Relaxed structures: amorphous SiO2/HfO2 with an oxide layer of 75% Nb and 25% U

Each slab has the added oxide between SiO2 below and HfO2 above. Learned potentials melted, quenched and relaxed it. DFT then relaxed only its middle, for up to 12 steps.

A slab (Hf24Nb6O117Si24U2), relaxed in r2SCAN:
173
Lattice="10.5 0 0 0 10.5 0 0 0 30" pbc="T T F"
O 4.05 3.231 5.238
O 6.595 4.036 5.31
O 1.349 4.02 5.49
O 7.47 6.649 5.501
O 6.12 1.372 5.647
O 3.249 5.728 5.72
O 5.039 7.69 5.656
Si 5.555 2.891 5.822
O 9.084 4.483 5.909
O 6.96 9.418 5.857
Si 2.902 4.169 5.97
Si 7.578 5.099 6.074
Si 6.583 7.89 6.137
O 8.576 0.774 6.329
Si 0.034 3.964 6.474
Si 3.808 7.034 6.484
Si 7.029 0.372 6.583
O 2.605 8.134 6.594
O 0.534 10.145 6.826
O 0.008 2.388 6.862
Si 9.966 0.881 7.139
O 5.448 2.96 7.429
Si 1.488 8.949 7.48
O 2.979 3.756 7.561
O 6.995 5.216 7.61
O 0.316 5.029 7.666
O 6.71 7.757 7.761
O 4.504 6.445 7.858
O 0.514 7.755 8.036
O 6.599 0.377 8.208
Si 6.077 6.374 8.328
Si 4.164 3.02 8.386
O 2.411 9.719 8.566
O 9.461 0.794 8.668
Si 0.559 6.25 8.677
O 3.743 1.508 8.794
Si 2.493 0.603 9.436
O 2.08 6.256 9.38
O 1.08 1.319 9.603
O 4.466 3.765 9.805
Si 6.871 0.51 9.868
O 10.043 6.026 9.917
O 6.304 6.253 9.863
Si 9.965 0.851 10.199
O 6.037 1.83 10.464
O 8.275 0.744 10.592
O 6.351 9.593 10.617
O 10.33 9.743 10.645
Si 2.591 6.512 10.904
O 2.811 0.114 10.988
Si 5.324 3.147 11.045
Si 5.718 6.016 11.315
O 4.096 6.117 11.323
O 10.115 2.015 11.414
O 2.431 8.066 11.357
Si 10.419 5.87 11.485
O 6.126 4.462 11.668
O 1.511 5.65 11.784
Si 6.811 8.845 11.992
Si 9.945 8.918 11.976
Si 2.245 9.52 12.007
O 9.65 4.607 12.113
O 6.418 7.247 12.12
O 10.057 7.301 12.141
O 4.433 2.723 12.367
O 8.387 9.116 12.366
Si 9.87 3.06 12.564
O 0.775 9.474 12.87
O 6.018 9.48 13.262
O 3.154 9.828 13.356
O 0.749 3.014 13.492
O 8.644 2.748 13.623
Si 4.7 2.655 13.941
O 7.598 5.144 14.19
O 6.034 1.726 14.264
O 3.326 2.368 14.792
O 5.165 3.983 14.831
Hf 6.359 10.357 14.897
Nb 2.376 9.712 15.039
O 2.143 7.867 15.063
O 1.177 0.68 15.22
U 7.631 3.712 15.201
O 8.112 9.354 15.23
Nb 1.114 2.653 15.278
O 4.358 10.075 15.519
O 2.131 4.667 15.568
O 9.604 6.187 15.684
Hf 1.056 6.359 15.821
O 10.032 3.178 15.902
Hf 3.836 3.708 16.419
U 8.732 7.956 16.547
O 0.063 8.415 16.481
O 7.472 2.486 16.617
O 4.874 1.969 16.864
O 6.869 7.18 16.898
O 6.395 10.133 17.056
O 2.075 2.688 17.169
O 6.129 4.719 17.218
O 2.571 9.843 17.172
Nb 4.401 0.161 17.404
O 1.264 6.265 17.751
Hf 6.262 2.869 18.434
O 8.593 9.14 18.398
O 4.259 3.727 18.483
Nb 6.839 6.058 18.5
O 8.741 6.582 18.492
O 4.824 9.185 18.625
O 5.583 0.983 18.908
O 3.167 0.939 18.96
Nb 6.877 9.901 19.036
O 7.908 1.15 19.059
Hf 1.736 2.548 19.13
O 7.607 4.314 19.111
O 2.943 7.815 19.157
Hf 1.946 9.647 19.163
O 2.142 4.56 19.515
O 0.661 0.693 19.583
Nb 1.608 6.442 19.563
O 6.762 7.945 19.627
O 10.36 3.057 19.699
O 5.263 6.028 19.714
O 0.496 8.313 19.677
Hf 9.054 7.848 20.222
Hf 9.341 1.169 20.408
Hf 4.056 4.429 20.407
Hf 4.63 8.069 20.399
O 5.486 2.894 20.491
Hf 9.128 4.485 20.501
O 0.022 6.045 20.528
Hf 4.461 1.066 20.608
O 5.727 9.89 20.811
O 2.909 2.607 20.933
O 3.071 9.738 20.907
O 8.459 9.77 20.86
O 8.045 6.196 21.002
O 3.077 6.276 21.022
O 8.286 2.746 21.101
O 4.169 0.986 22.623
O 9.418 0.987 22.616
O 4.167 4.482 22.624
O 9.416 4.484 22.618
O 4.164 7.98 22.617
O 9.414 7.982 22.612
O 1.639 0.985 22.817
O 6.886 0.982 22.814
O 1.637 4.483 22.818
O 6.886 4.481 22.816
O 1.633 7.983 22.806
O 6.884 7.982 22.806
Hf 2.753 2.735 23.108
Hf 8.002 2.732 23.101
Hf 2.75 6.235 23.101
Hf 8 6.233 23.095
Hf 2.75 9.732 23.099
Hf 8 9.732 23.093
Hf 0.164 0.982 24.204
Hf 5.415 0.98 24.208
Hf 0.161 4.483 24.206
Hf 5.414 4.481 24.209
Hf 0.161 7.982 24.198
Hf 5.413 7.98 24.201
O 1.307 2.733 24.631
O 4.116 2.735 24.587
O 6.559 2.729 24.627
O 9.365 2.735 24.578
O 1.306 6.236 24.625
O 4.115 6.236 24.579
O 6.558 6.233 24.623
O 9.363 6.238 24.574
O 1.308 9.73 24.623
O 4.116 9.731 24.573
O 6.56 9.728 24.623
O 9.365 9.734 24.569

A slab (Hf24Nb6O117Si24U2), relaxed in r2SCAN:
173
Lattice="10.5 0 0 0 10.5 0 0 0 30" pbc="T T F"
O 5.556 5.339 5.362
O 2.915 6.08 5.388
O 3.831 10.454 5.401
O 4.749 7.971 5.482
O 6.627 9.704 5.505
O 1.243 9.675 5.636
O 7.293 3.114 5.914
Si 4.431 6.442 5.867
O 9.223 9.119 5.904
Si 5.069 9.499 5.941
O 1.045 4.351 6.022
O 0.517 7.113 6.021
Si 2.395 0.167 6.199
O 1.891 1.73 6.254
O 9.864 2.401 6.325
Si 1.555 5.878 6.278
Si 6.113 4.17 6.36
Si 0.204 8.68 6.412
Si 7.862 9.688 6.582
Si 0.844 2.901 6.759
O 4.822 3.277 6.832
Si 8.362 2.306 6.891
O 8.015 0.734 7.07
O 4.457 6.346 7.481
O 5.171 9.845 7.54
O 6.718 4.893 7.699
O 2.683 10.059 7.686
O 7.599 8.615 7.797
O 1.917 5.953 7.859
O 0.293 8.938 8.019
Si 4.509 2.993 8.412
O 8.348 3.036 8.362
O 0.941 3.118 8.372
Si 3.371 5.82 8.544
Si 4.021 10.445 8.521
O 3.85 1.557 8.611
Si 7.117 3.914 8.943
O 3.652 4.265 8.961
O 5.886 2.918 9.251
Si 7.664 8.506 9.378
Si 0.114 9.143 9.625
O 3.589 6.704 9.843
O 6.861 7.184 9.775
O 9.198 8.399 9.928
O 6.863 9.813 9.941
Si 0.792 3.403 9.965
O 3.861 9.79 9.99
O 10.415 0.151 10.219
O 7.467 4.696 10.286
O 0.8 4.997 10.432
O 1.463 8.621 10.389
O 10.012 2.645 10.58
Si 7.005 6.09 10.947
O 1.978 3.084 11.111
Si 2.843 9.142 11.079
O 8.141 1.097 11.334
Si 9.754 1.215 11.277
Si 4.013 6.504 11.386
Si 7.126 10.365 11.43
O 5.526 6.027 11.621
Si 1.71 4.59 11.772
O 3.638 7.989 11.941
O 8.145 6.511 11.974
O 3.07 5.397 12.052
O 5.783 0.419 12.19
O 7.712 9.137 12.262
O 2.507 10.224 12.26
O 10.211 1.065 12.846
Si 8.204 7.77 13
O 0.884 4.758 13.144
O 9.712 7.979 13.486
Si 2.458 10.109 13.864
Nb 5.492 0.335 14.051
O 7.132 7.464 14.138
O 3.986 9.621 14.43
O 2.067 1.018 14.538
O 1.681 8.869 14.521
O 4.929 1.909 14.694
O 7.011 10.303 14.802
O 2.629 3.801 14.866
U 10.265 1.219 15.014
O 10.251 3.179 14.977
Nb 0.789 4.858 15.069
O 9.813 5.868 15.222
O 4.785 6.771 15.2
Hf 10.4 7.838 15.337
O 1.8 6.543 15.413
O 9.682 9.852 15.426
Nb 3.337 7.761 15.515
O 7.321 4.7 15.734
Hf 6.88 6.624 15.917
O 8.507 1.565 16.123
U 3.209 2.549 16.118
O 8.6 7.788 16.405
Hf 7.876 9.726 16.62
O 0.699 1.276 16.806
O 6.267 8.527 16.924
Hf 7.983 3.403 17.018
O 3.878 1.175 17.145
O 4.133 3.976 17.056
O 0.944 4.361 17.067
O 3.574 8.221 17.197
O 0.696 8.432 17.185
O 6.514 0.503 17.42
O 6.151 6.138 17.811
O 6.433 2.988 18.11
O 8.741 5.023 18.174
O 9.451 2.765 18.377
O 9.074 9.829 18.496
Hf 5.31 7.871 18.599
Nb 5.508 1.141 18.762
Hf 10.429 1.057 18.834
Nb 0.12 4.337 18.811
O 10.457 6.467 18.846
Hf 5.24 4.566 18.895
O 3.983 6.262 18.905
Nb 0.256 8.303 18.933
O 4.496 9.945 19.065
O 1.315 10.114 19.238
O 1.199 2.518 19.348
O 4.276 2.644 19.287
O 7.051 8.1 19.712
O 1.746 4.78 19.924
Hf 8.332 6.06 19.915
O 6.691 0.718 20.111
O 6.755 5.005 20.099
O 1.782 7.906 20.085
Hf 2.969 9.677 20.364
Hf 2.904 6.299 20.539
Hf 8.091 9.753 20.469
Hf 2.752 2.939 20.554
O 9.671 4.692 20.62
O 9.483 8.135 20.628
O 9.573 0.745 20.655
O 4.252 8.021 20.741
O 4.12 4.56 20.803
O 3.228 1.025 20.957
O 0.923 2.775 22.347
O 6.173 2.775 22.345
O 0.924 6.275 22.349
O 6.174 6.277 22.347
O 6.175 9.773 22.348
O 0.927 9.77 22.352
O 3.646 2.783 22.541
O 8.896 2.774 22.539
O 3.645 6.286 22.543
O 8.897 6.278 22.543
O 3.646 9.78 22.542
O 8.898 9.774 22.542
Hf 4.761 1.031 22.828
Hf 10.012 1.026 22.83
Hf 4.761 4.534 22.829
Hf 10.011 4.526 22.829
Hf 4.764 8.032 22.831
Hf 10.015 8.027 22.834
Hf 2.176 2.781 23.931
Hf 7.424 2.774 23.929
Hf 2.176 6.282 23.935
Hf 7.426 6.276 23.932
Hf 2.179 9.779 23.936
Hf 7.427 9.774 23.932
O 0.88 1.031 24.304
O 6.129 1.029 24.303
O 0.88 4.531 24.305
O 6.13 4.53 24.303
O 0.885 8.026 24.31
O 6.134 8.027 24.305
O 3.322 1.033 24.353
O 8.571 1.025 24.354
O 3.322 4.533 24.355
O 8.571 4.523 24.353
O 3.328 8.034 24.362
O 8.576 8.027 24.36

A slab (Hf24Nb6O117Si24U2), relaxed in r2SCAN:
173
Lattice="10.5 0 0 0 10.5 0 0 0 30" pbc="T T F"
O 7.792 6.409 5.349
O 9.318 0.576 5.463
O 4.4 3.028 5.539
O 6.5 4.325 5.502
O 5.131 6.697 5.457
O 0.735 9.336 5.487
O 9.634 3.344 5.633
O 1.735 3.892 5.724
O 2.828 7.731 5.746
O 7.236 1.981 5.788
O 10.344 5.91 5.84
Si 6.416 5.857 5.923
Si 8.843 1.992 6.123
Si 5.953 2.95 6.104
O 9.013 8.357 6.102
Si 0.259 4.372 6.243
Si 9.833 9.723 6.199
Si 9.035 6.769 6.304
Si 2.049 9.017 6.344
Si 3.193 3.701 6.452
O 2.794 10.474 6.451
Si 3.943 6.858 6.559
O 3.531 5.275 6.933
O 3.059 2.506 7.574
O 6.294 5.914 7.553
O 9.304 1.963 7.692
O 5.747 2.725 7.693
Si 2.815 0.906 7.804
O 4.352 7.884 7.796
O 1.593 8.544 7.827
O 9.842 10.011 7.799
O 0.318 4.396 7.871
O 8.743 6.346 7.877
Si 10.226 0.905 8.526
O 1.346 0.961 8.495
O 3.918 0.04 8.689
Si 7.461 5.685 8.655
O 7.516 4.09 8.972
Si 4.255 8.963 9.047
Si 6.325 3.018 9.152
O 1.255 6.424 9.303
Si 1.558 8.001 9.339
Si 0.603 4.95 9.395
O 5.672 9.089 9.809
O 6.931 6.442 9.946
O 6.971 1.792 9.992
O 5.076 3.618 9.982
O 3.027 8.355 9.952
O 9.814 0.691 10.064
O 1.682 3.966 10.109
O 0.401 8.724 10.192
O 9.835 5.012 10.481
O 8.276 9.085 10.475
Si 9.742 9.702 10.723
Si 6.742 9.168 11.021
Si 6.577 6.298 11.518
Si 7.061 1.632 11.618
Si 4.931 3.784 11.589
Si 1.862 3.771 11.724
O 6.677 0.064 11.89
O 5.288 5.361 11.883
O 6.492 7.855 11.948
O 3.422 3.402 12.038
O 0.82 2.55 12.135
Si 9.396 5.308 12.052
O 8.549 1.929 12.21
O 6.003 2.72 12.237
O 7.806 5.502 12.158
O 10.05 9.923 12.309
O 4.138 9.54 12.393
O 1.477 5.131 12.492
O 10.029 6.698 12.627
Si 9.886 2.516 12.939
O 9.591 4.096 13.16
O 1.731 8.508 13.544
Nb 1.089 6.703 13.744
O 2.248 0.664 13.767
Nb 0.729 10.21 13.755
O 10.204 1.528 14.241
O 5.335 7.915 14.155
U 4.173 9.513 14.186
O 4.69 1.058 14.297
O 2.768 6.035 14.438
O 3.628 3.721 15.431
O 0.26 6.924 15.35
O 0.214 9.775 15.514
O 8.07 7.573 15.565
U 3.42 1.902 15.696
O 6.109 9.786 15.769
O 3.263 0.03 16.047
Hf 6.194 7.57 15.97
O 8.301 1.867 16.1
O 5.444 5.665 16.116
Nb 3.595 5.932 16.085
O 3.895 7.781 16.235
Hf 10.122 1.082 16.489
O 1.408 2.343 16.543
Nb 6.948 0.7 16.728
O 5.471 2.04 16.741
Hf 9.54 8.099 16.706
O 8.67 10.059 16.999
O 2.667 5.159 17.544
O 0.661 7.724 18.101
O 6.222 7.735 18.063
O 10.33 4.726 18.247
O 8.779 6.92 18.174
O 0.617 10.377 18.163
O 10.123 2.184 18.324
O 3.448 2.521 18.341
Hf 1.516 3.592 18.382
O 6.347 10.296 18.374
O 7.215 2.137 18.497
Hf 5.432 3.339 18.487
O 6.979 4.72 18.473
O 3.473 10.16 18.576
O 3.414 7.768 18.784
Hf 8.689 3.693 18.875
Nb 1.794 9.035 18.939
Nb 5.035 8.934 19.05
O 4.649 4.902 19.512
Hf 7.283 6.548 19.625
Hf 10.325 6.42 19.689
O 1.616 5.102 19.944
Hf 10.395 0.914 19.962
Hf 3.407 1.176 19.957
Hf 3.28 6.135 19.997
O 8.759 10.35 20.017
Hf 7.077 0.816 20.066
O 1.654 2.374 20.196
O 8.754 5.145 20.239
O 5.235 2.301 20.265
O 5.386 7.569 20.396
O 1.525 7.707 20.413
O 1.698 10.304 20.408
O 8.749 2.391 20.472
O 8.748 7.659 20.468
O 5.18 10.211 20.474
O 3.455 1.254 22.065
O 6.956 1.254 22.067
O 10.458 1.253 22.066
O 3.459 6.505 22.057
O 6.96 6.505 22.059
O 10.458 6.504 22.057
O 3.455 3.779 22.253
O 6.957 3.781 22.255
O 10.458 3.78 22.255
O 3.463 9.033 22.254
O 6.961 9.034 22.252
O 10.458 9.031 22.255
Hf 1.706 2.662 22.547
Hf 5.206 2.665 22.545
Hf 8.706 2.665 22.546
Hf 1.71 7.917 22.538
Hf 5.211 7.917 22.538
Hf 8.708 7.916 22.541
Hf 3.461 0 23.648
Hf 6.96 0.001 23.649
Hf 10.459 0 23.649
Hf 3.457 5.253 23.641
Hf 6.958 5.253 23.643
Hf 10.459 5.252 23.643
O 1.706 1.293 24.023
O 5.203 1.297 24.021
O 8.71 1.295 24.021
O 1.707 6.545 24.01
O 5.208 6.548 24.012
O 8.711 6.546 24.015
O 1.708 4.103 24.072
O 5.206 4.107 24.067
O 8.707 4.105 24.07
O 1.711 9.351 24.068
O 5.213 9.353 24.07
O 8.706 9.352 24.073

A slab (Hf24Nb6O117Si24U2), relaxed in r2SCAN:
173
Lattice="10.5 0 0 0 10.5 0 0 0 30" pbc="T T F"
O 3.676 7.601 5.217
O 5.307 5.463 5.432
O 3.082 10.198 5.35
O 2.122 2.226 5.513
O 2.661 4.949 5.507
O 0.123 4.007 5.708
O 5.762 9.239 5.723
Si 3.829 6.07 5.814
O 0.396 0.261 5.941
Si 4.127 9.036 5.896
O 7.866 4.524 5.966
O 7.292 7.121 5.957
O 8.358 9.813 6.02
Si 1.979 0.696 6.089
O 8.884 2.026 6.066
Si 1.704 3.715 6.07
Si 6.698 5.622 6.313
Si 9.169 3.607 6.391
Si 7.172 8.71 6.389
Si 9.377 0.523 6.519
O 3.804 6.419 7.397
O 4.008 9.13 7.512
O 2.336 0.606 7.684
O 1.901 3.538 7.673
O 6.119 5.39 7.864
O 9.402 3.874 7.976
O 7.287 8.563 8.023
O 9.405 0.626 8.146
O 8.967 6.445 8.26
Si 3.455 10.267 8.508
Si 4.685 5.792 8.588
Si 9.754 5.168 8.881
O 0.86 5.498 8.933
Si 8.414 7.812 8.934
O 4.608 0.813 9.03
Si 1.968 4.343 9.025
O 3.561 4.676 9.196
O 9.698 8.773 9.159
Si 9.945 10.331 9.53
O 3.038 9.172 9.625
O 1.097 3.393 10.017
O 4.843 6.62 9.965
O 1.001 10.408 10.13
O 7.699 7.628 10.392
O 9.499 5.14 10.457
Si 4.264 1.368 10.565
O 9.151 0.27 10.889
O 3.097 2.43 10.86
O 7.623 3.563 10.945
Si 2.297 9.739 10.913
O 5.588 1.886 11.301
Si 1.585 2.812 11.412
O 5.404 4.551 11.446
O 3.596 0.178 11.495
Si 4.778 6.03 11.502
Si 8.621 4.645 11.67
Si 6.287 3.268 11.797
O 0.542 1.731 11.929
Si 7.296 7.371 11.943
O 5.681 7.163 12.236
O 2.06 8.787 12.164
Si 9.859 0.695 12.319
O 7.942 5.946 12.349
O 3.476 5.81 12.428
O 1.693 3.952 12.529
O 9.278 3.824 12.881
O 7.518 8.563 12.997
O 0.061 10.027 13.215
O 8.747 1.341 13.28
O 6.772 3.08 13.337
Si 2.981 4.518 13.329
O 4.001 3.25 13.442
O 6.001 0.32 13.699
O 2.211 0.939 13.835
Hf 4.1 1.305 13.835
Si 8.349 2.83 13.783
Nb 1.796 9.568 13.936
O 3.877 9.52 14.239
U 6.038 9.113 14.504
O 2.525 4.998 14.795
O 10.194 5.218 14.86
O 1.317 8.055 14.97
O 8.515 2.998 15.35
O 8.248 9.545 15.292
O 6.064 7.591 15.665
O 4.258 1.621 15.786
Nb 0.942 4.752 15.899
O 1.44 2.722 16.003
O 1.63 10.231 16.093
O 6.76 4.926 16.467
O 6.167 10.211 16.472
O 1.151 6.374 16.934
Nb 1.24 8.213 16.884
Nb 1.203 1.285 17.08
U 8.254 10.103 17.067
O 9.892 1.184 17.163
Hf 8.124 3.701 17.177
Nb 5.274 1.55 17.323
O 10.03 8.931 17.26
O 7.134 1.9 17.357
O 10.131 4.066 17.411
Hf 6.522 6.519 17.531
O 3.126 8.455 17.467
O 7.571 8.325 18.191
O 4.829 3.11 18.256
O 8.054 5.615 18.493
O 4.564 0.389 18.603
O 1.578 2.36 18.772
O 5.177 5.942 18.861
O 1.802 10.443 18.861
O 8.287 0.127 19.042
O 1.241 7.946 19.076
Hf 0.116 3.645 19.325
O 1.409 5.131 19.304
Nb 2.942 8.838 19.292
O 8.533 3.225 19.441
O 4.829 8.655 19.844
Hf 4.887 3.504 20.215
Hf 8.289 8.722 20.17
O 9.576 7.19 20.395
Hf 1.756 1.143 20.489
O 6.323 1.923 20.508
Hf 8.221 5.549 20.467
Hf 1.053 6.508 20.54
Hf 5.046 0.291 20.559
Hf 8.446 1.393 20.626
O 3.597 1.996 20.652
O 10.414 2.038 20.714
Hf 4.916 6.696 20.67
O 6.968 7.216 20.708
O 2.949 7.361 20.71
O 6.45 4.673 21.049
O 3.623 4.81 21.019
O 9.724 9.99 21.029
O 3.067 10.059 21.041
O 10.091 4.803 21.055
O 6.848 9.965 21.09
O 1.398 0.744 22.685
O 4.898 0.747 22.68
O 8.389 0.746 22.682
O 1.4 5.996 22.69
O 4.902 5.999 22.692
O 8.391 5.997 22.693
O 1.402 3.467 22.878
O 4.899 3.47 22.884
O 8.397 3.47 22.881
O 1.401 8.717 22.881
O 4.903 8.716 22.884
O 8.4 8.716 22.881
Hf 3.151 4.583 23.172
Hf 6.648 4.587 23.175
Hf 10.15 4.584 23.17
Hf 3.153 9.831 23.165
Hf 6.65 9.833 23.165
Hf 10.149 9.832 23.167
Hf 1.4 1.994 24.268
Hf 4.898 1.993 24.268
Hf 8.396 1.996 24.267
Hf 1.401 7.247 24.273
Hf 4.902 7.246 24.278
Hf 8.399 7.247 24.277
O 3.152 0.697 24.638
O 6.645 0.7 24.639
O 10.142 0.699 24.638
O 3.15 5.949 24.647
O 10.151 5.95 24.645
O 3.147 3.139 24.698
O 6.648 3.142 24.698
O 10.151 3.14 24.691
O 6.647 5.95 24.655
O 3.151 8.391 24.695
O 6.653 8.395 24.7
O 10.151 8.392 24.696

A slab (Hf24Nb6O117Si24U2), relaxed in r2SCAN:
173
Lattice="10.5 0 0 0 10.5 0 0 0 30" pbc="T T F"
O 2.317 4.683 5.266
O 10.159 4.002 5.428
O 4.77 3.497 5.459
O 4.715 6.122 5.537
O 7.372 3.883 5.818
Si 3.841 4.795 5.858
O 1.594 2.268 6.04
Si 1.159 3.825 6.055
O 6.919 7.622 6.07
O 6.469 1.469 6.292
Si 6.066 3.047 6.343
O 2.811 0.039 6.412
Si 8.874 3.632 6.38
O 8.157 9.908 6.413
Si 5.41 7.195 6.547
O 4.389 8.449 6.615
O 8.982 2.022 6.673
O 9.612 7.793 6.827
Si 7.846 0.887 6.969
Si 8.081 8.376 6.954
Si 2.26 1.358 7.189
Si 3.17 9.232 7.306
O 3.602 4.779 7.457
O 1.856 8.238 7.472
O 1.033 4.197 7.641
O 8.996 4.578 7.703
O 5.712 3.369 7.914
Si 0.318 7.854 7.948
O 3.384 2.216 8.001
O 5.585 6.609 8.062
O 1.217 0.791 8.291
Si 4.162 3.597 8.4
O 7.567 8.204 8.514
O 7.768 0.681 8.555
Si 10.361 4.846 8.555
O 0.245 6.421 8.721
O 3.718 9.927 8.682
O 10.392 9.069 8.924
Si 6.385 7.412 9.223
Si 0.471 10.489 9.504
O 4.124 3.747 9.98
O 10.291 4.178 10.002
O 5.594 8.575 10.018
Si 8.135 1.075 10.081
Si 4.16 9.278 10.095
O 9.713 0.723 10.181
O 6.915 6.291 10.207
O 8.086 2.695 10.259
O 3.174 8.054 10.562
O 1.473 10.353 10.781
Si 9.158 3.643 11.01
O 4.032 10.492 11.19
O 7.223 0.39 11.252
Si 4.176 4.322 11.479
O 3.145 5.551 11.491
O 8.373 4.846 11.73
Si 6.989 5.638 11.664
O 5.697 4.695 11.883
Si 2.57 10.423 11.953
O 9.924 2.918 12.23
Nb 2.91 7.26 12.289
O 3.626 3.291 12.574
O 1.01 6.841 12.604
O 7.12 6.788 12.78
O 2.64 9.095 12.851
Nb 6.512 0.494 13.113
O 2.315 1.106 13.058
O 4.566 7.019 13.145
O 5.957 9.147 13.114
O 7.569 2.125 13.21
Si 9.102 2.467 13.545
Si 6 7.611 13.603
O 4.875 1.328 13.69
Si 3.453 2.145 13.673
O 9.91 1.135 14.014
O 0.402 9.06 14.114
U 0.571 6.853 14.561
O 7.48 10.455 14.625
O 9.138 3.577 14.716
O 1.185 4.883 14.686
O 2.563 7.108 14.78
O 2.832 2.7 15.08
O 8.992 6.906 15.15
U 0.664 0.113 15.225
O 6.28 7.306 15.175
O 2.722 10.402 15.837
Nb 1.669 3.822 16.294
O 9.635 9.699 16.349
O 5.444 0.512 16.383
O 0.489 1.697 16.431
O 0.854 7.8 16.39
O 7.779 2.066 16.515
Nb 7.712 6.959 16.479
Hf 7.503 0.092 16.607
Nb 8.698 3.674 16.578
O 7.429 5.061 16.64
O 10.454 4.506 16.747
O 2.772 5.194 16.802
Si 4.03 10.381 16.792
Hf 2.821 7.216 16.906
O 4.205 8.759 17.107
O 7.047 8.66 17.203
O 9.062 7.136 17.948
Hf 10.337 8.77 18.186
O 3.749 0.542 18.274
O 1.622 3.086 18.296
O 9.049 0.18 18.373
O 9.24 3.088 18.382
O 4.171 6.66 18.541
O 1.646 7.491 18.528
O 4.215 3.587 18.64
O 6.633 6.638 18.628
O 1.163 10.326 18.632
O 6.439 0.016 18.746
Hf 0.146 1.643 18.821
O 6.615 3.516 18.834
Hf 5.612 8.466 18.781
Hf 5.346 1.797 19.07
Nb 5.379 5.085 19.231
Hf 8.261 6.874 20.049
O 9.323 8.672 19.996
O 4.029 8.837 19.989
Hf 2.682 3.481 20.07
Hf 2.693 10.409 20.087
Hf 8.046 10.462 20.135
Hf 8.226 3.452 20.163
O 9.206 5.191 20.185
Hf 2.711 7.011 20.179
O 9.315 1.658 20.429
O 1.454 1.741 20.497
O 3.982 1.708 20.454
O 1.663 5.226 20.529
O 6.79 8.606 20.494
O 6.754 1.683 20.604
O 4.152 5.176 20.59
O 6.727 5.217 20.644
O 1.617 8.71 20.706
O 7.929 3.448 22.26
O 2.678 3.451 22.256
O 7.925 6.947 22.258
O 2.673 6.958 22.254
O 2.68 10.449 22.252
O 7.931 10.442 22.26
O 0.152 3.451 22.448
O 0.149 6.951 22.448
O 0.154 10.45 22.447
O 5.405 3.449 22.453
O 5.4 6.949 22.451
O 5.405 10.449 22.453
Hf 1.27 1.7 22.737
Hf 6.52 1.698 22.746
Hf 1.267 5.202 22.739
Hf 6.517 5.201 22.744
Hf 1.269 8.701 22.736
Hf 6.519 8.699 22.744
Hf 3.933 3.448 23.84
Hf 9.185 3.448 23.841
Hf 9.183 6.949 23.84
Hf 3.93 6.95 23.839
Hf 3.933 10.447 23.838
Hf 9.188 10.446 23.84
O 2.641 1.701 24.209
O 7.894 1.701 24.215
O 2.638 5.204 24.21
O 7.891 5.201 24.214
O 2.64 8.705 24.21
O 7.891 8.698 24.216
O 5.082 1.698 24.266
O 10.334 1.698 24.261
O 5.078 5.199 24.266
O 10.332 5.2 24.263
O 5.081 8.697 24.266
O 10.334 8.699 24.263
